Relaxed structures: Si0.28125Ge0.71875/Si0.65625Ge0.34375 on Ge(001)

Each layer is strained to the substrate's lattice, and an alloy is one quasirandom cell.

A superlattice of the two layers (Ge52Si44), relaxed in r2SCAN:
96
Lattice="7.9903 0 0 0 7.9903 0 0 0 32.7578" pbc="T T T"
Ge 3.993 0.002 0.715
Ge 0.014 4.01 0.678
Si 3.981 3.991 0.661
Si 0.001 7.976 0.735
Ge 5.965 3.995 2.04
Si 1.973 0.019 2.07
Ge 2.026 3.972 2.072
Si 6.016 7.989 2.051
Si 1.997 1.968 3.419
Ge 5.992 1.967 3.426
Ge 1.975 6.02 3.44
Ge 6.015 6.023 3.439
Ge 0.031 1.987 4.809
Ge 3.963 1.979 4.813
Si 0.003 6.001 4.818
Ge 3.992 6.008 4.828
Ge 0.004 4.025 6.184
Ge 3.99 3.996 6.214
Ge 0.031 7.958 6.224
Ge 3.964 7.986 6.251
Ge 1.987 4.011 7.617
Ge 6.003 4.007 7.612
Si 1.996 7.976 7.622
Ge 5.993 7.979 7.617
Ge 1.992 1.969 8.978
Ge 5.997 1.995 9.003
Ge 1.998 6.024 9.034
Ge 5.992 5.996 9.059
Ge 0.004 1.962 10.402
Ge 3.989 2.016 10.403
Si 0.009 6.028 10.409
Si 3.985 5.979 10.41
Ge 0.009 4.021 11.74
Si 3.987 4.025 11.748
Si 0.006 7.967 11.78
Ge 3.99 7.962 11.79
Si 1.966 0.013 13.133
Ge 2.02 3.981 13.141
Ge 5.972 4.014 13.12
Si 6.024 7.977 13.103
Si 1.995 1.967 14.475
Ge 5.995 1.958 14.47
Ge 1.966 6.024 14.518
Ge 6.024 6.037 14.525
Ge 0.028 1.968 15.867
Ge 3.968 1.956 15.861
Si 0.007 6.024 15.915
Ge 3.989 6.035 15.898
Si 3.962 0.007 17.269
Ge 4.015 3.99 17.251
Ge 7.972 4.012 17.252
Si 0.035 7.977 17.259
Si 2.004 0.018 18.61
Ge 5.988 0.001 18.578
Ge 2.002 3.976 18.649
Si 5.99 3.995 18.62
Si 2.024 1.963 19.974
Ge 5.966 2.015 19.981
Ge 2.006 6.029 20.01
Ge 5.985 5.976 19.997
Ge 0.032 1.969 21.331
Si 3.964 1.993 21.346
Si 7.989 6.02 21.347
Si 3.997 5.995 21.381
Si 3.992 0.007 22.677
Ge 0.012 4.021 22.696
Si 3.984 3.986 22.682
Si 0.002 7.966 22.69
Si 5.992 0.022 23.978
Si 2.023 4.002 24.04
Si 5.969 3.973 24.012
Si 1.998 7.982 24.005
Si 1.976 1.99 25.318
Si 6.015 1.983 25.316
Si 2.005 5.999 25.347
Ge 5.984 6.009 25.346
Si 0.001 1.971 26.649
Ge 3.996 1.968 26.657
Si 0.03 6.018 26.678
Si 3.964 6.022 26.686
Si 0.033 0.007 28.004
Ge 4.014 4.02 28.033
Ge 7.972 3.987 28.005
Si 3.963 7.968 28.021
Ge 5.989 7.978 29.332
Si 2.002 0.023 29.361
Ge 1.991 3.97 29.419
Si 6 4.005 29.389
Si 2.025 1.956 30.741
Ge 5.964 2.009 30.728
Ge 1.991 6.035 30.763
Ge 6 5.98 30.772
Ge 0.024 1.955 32.089
Si 3.971 2.007 32.097
Si 0.006 6.033 32.133
Si 3.988 5.981 32.119
